Relaxed structures: Pmn21 Cu3AsS4(010) on I4/mmm XeF2(110)

1 cell of Cu3AsS4(010) on 2 of XeF2(110), with [001] along [1-10]; the film is strained by −4.2% and −4.8% in the plane and +4.5% along its normal. The learned potential PET-MAD placed the film on the substrate, for up to three pairs of terminations. DFT then relaxed up to 6 Å on each side of the interface, with the rest of the substrate held and the rest of the film rigid, and the same atoms of each slab alone.

The interface (8 As, 24 Cu, 28 F, 32 S and 14 Xe atoms), relaxed in r2SCAN+rVV10:
106
Lattice="3.7082 4.4807 0 -5.4143 4.4807 0 0 0 60.48" pbc="T T F"
F 0.703 3.189 7.386
Xe -0.857 4.483 7.426
Xe 3.704 4.483 7.426
F -2.419 5.776 7.414
F 2.142 5.776 7.414
F -0.15 7.67 7.386
Xe 1.848 2.237 10.429
F 0.286 3.535 10.409
F -1.999 5.427 10.416
F 2.562 5.427 10.416
Xe 0.995 6.718 10.429
F -0.567 8.016 10.409
Xe 0 0 13.402
F -1.558 1.289 13.402
F -3.856 3.191 13.402
F 0.705 3.191 13.402
Xe -0.853 4.481 13.402
F -2.411 5.77 13.402
F -1.149 0.951 16.31
Xe -2.707 2.24 16.31
Xe 1.854 2.24 16.31
F -4.265 3.53 16.31
F 0.296 3.53 16.31
F -2.002 5.432 16.31
Xe 0 0 19.218
F -1.558 1.289 19.218
F -3.856 3.191 19.218
F 0.705 3.191 19.218
Xe -0.853 4.481 19.218
F -2.411 5.77 19.218
F -4.244 3.541 22.116
F -1.985 5.443 22.15
Xe -2.695 2.265 22.171
F 0.322 3.532 22.178
Xe -3.538 6.727 22.181
F -1.144 0.978 22.27
F -3.73 3.286 25.006
F -2.306 5.844 24.977
F 0.774 3.244 25.109
Xe -0.77 4.544 25.051
Xe -5.238 4.405 25.748
F 2.349 5.481 26.645
S -2.433 5.75 28.225
S 0.261 3.476 28.257
Cu 1.681 5.07 28.693
Cu -1.294 7.403 29.055
S -2.881 2.48 29.442
As -1.467 4.167 29.424
Cu 1.403 2.089 29.58
S -0.116 0.408 29.836
S -1.047 4.762 31.548
Cu 0.358 6.485 31.597
S 1.662 2.523 31.789
As 3.051 4.227 31.886
Cu -0.222 3.113 32.842
Cu -2.824 5.266 32.85
S -1.639 1.408 32.964
S -4.248 3.569 32.968
S 0.272 3.589 34.992
S -2.449 5.849 34.996
Cu 1.713 5.267 35.091
Cu -1.061 7.572 35.105
S -2.899 2.51 36.194
As -1.511 4.206 36.161
S -0.191 0.289 36.345
Cu 1.217 1.997 36.269
S -1.045 4.77 38.263
Cu 0.368 6.479 38.344
S 1.662 2.509 38.418
As 3.05 4.206 38.45
Cu -0.21 3.091 39.509
Cu -2.85 5.269 39.521
S -1.597 1.366 39.617
S -4.289 3.589 39.621
S 0.272 3.589 41.659
S -2.449 5.849 41.663
Cu 1.713 5.267 41.758
Cu -1.061 7.572 41.771
As -1.511 4.206 42.827
Cu 1.217 1.997 42.936
S -2.899 2.51 42.86
S -0.191 0.289 43.012
S -1.045 4.77 44.93
Cu 0.368 6.479 45.011
S 1.662 2.509 45.085
As 3.05 4.206 45.117
Cu -0.21 3.091 46.176
Cu -2.85 5.269 46.188
S -1.597 1.366 46.284
S -4.289 3.589 46.288
S 0.326 3.567 48.301
S -2.486 5.895 48.305
Cu 1.752 5.268 48.438
Cu -1.073 7.604 48.446
As -1.493 4.231 49.348
S -2.887 2.537 49.489
Cu 1.213 1.991 49.702
S -0.206 0.272 49.758
S -0.927 4.917 51.388
Cu 0.536 6.675 51.73
S 1.612 2.47 51.896
As 3.018 4.169 51.894
Cu -0.541 2.939 52.217
Cu -2.945 4.923 52.216
S 2.085 5.76 53.106
S -0.658 8.025 53.103

The strained slab of Pmn21 Cu3AsS4(010) alone (8 As, 24 Cu and 32 S atoms), relaxed in r2SCAN+rVV10:
64
Lattice="3.7082 4.4807 0 -5.4143 4.4807 0 0 0 38.4" pbc="T T F"
S 0.217 3.54 6.753
S -2.49 5.78 6.751
Cu 1.624 4.954 7.612
Cu -1.365 7.427 7.611
As -1.522 4.195 7.944
S -2.927 2.498 7.954
Cu 1.396 2.207 8.111
S -0.061 0.448 8.45
S -1.056 4.762 10.079
Cu 0.364 6.475 10.125
S 1.671 2.541 10.353
As 3.076 4.236 10.483
Cu -0.222 3.128 11.399
Cu -2.813 5.274 11.406
S -1.641 1.421 11.528
S -4.223 3.558 11.534
S 0.276 3.597 13.553
S -2.445 5.857 13.557
Cu 1.717 5.275 13.652
Cu -1.057 7.579 13.665
As -1.508 4.214 14.722
Cu 1.221 2.005 14.83
S -2.895 2.517 14.754
S -0.188 0.296 14.906
S -1.042 4.778 16.824
Cu 0.371 6.487 16.905
S 1.665 2.517 16.979
As 3.054 4.213 17.011
Cu -0.207 3.099 18.07
Cu -2.846 5.277 18.082
S -1.593 1.374 18.178
S -4.285 3.596 18.182
S 0.276 3.597 20.219
S -2.445 5.857 20.224
Cu 1.717 5.275 20.319
Cu -1.057 7.579 20.332
S -2.895 2.517 21.421
As -1.508 4.214 21.388
Cu 1.221 2.005 21.497
S -0.188 0.296 21.573
S -1.042 4.778 23.491
S 1.665 2.517 23.646
Cu 0.371 6.487 23.572
As 3.054 4.213 23.678
Cu -0.207 3.099 24.737
Cu -2.846 5.277 24.749
S -1.593 1.374 24.845
S -4.285 3.596 24.848
S 0.33 3.574 26.861
S -2.482 5.903 26.865
Cu 1.755 5.275 26.999
Cu -1.07 7.612 27.007
As -1.489 4.238 27.909
S -2.883 2.545 28.05
S -0.202 0.28 28.319
Cu 1.217 1.998 28.262
S -0.924 4.925 29.949
Cu 0.539 6.683 30.291
S 1.615 2.478 30.457
As 3.022 4.177 30.455
Cu -0.537 2.946 30.778
Cu -2.941 4.93 30.776
S 2.089 5.768 31.667
S -0.654 8.032 31.664
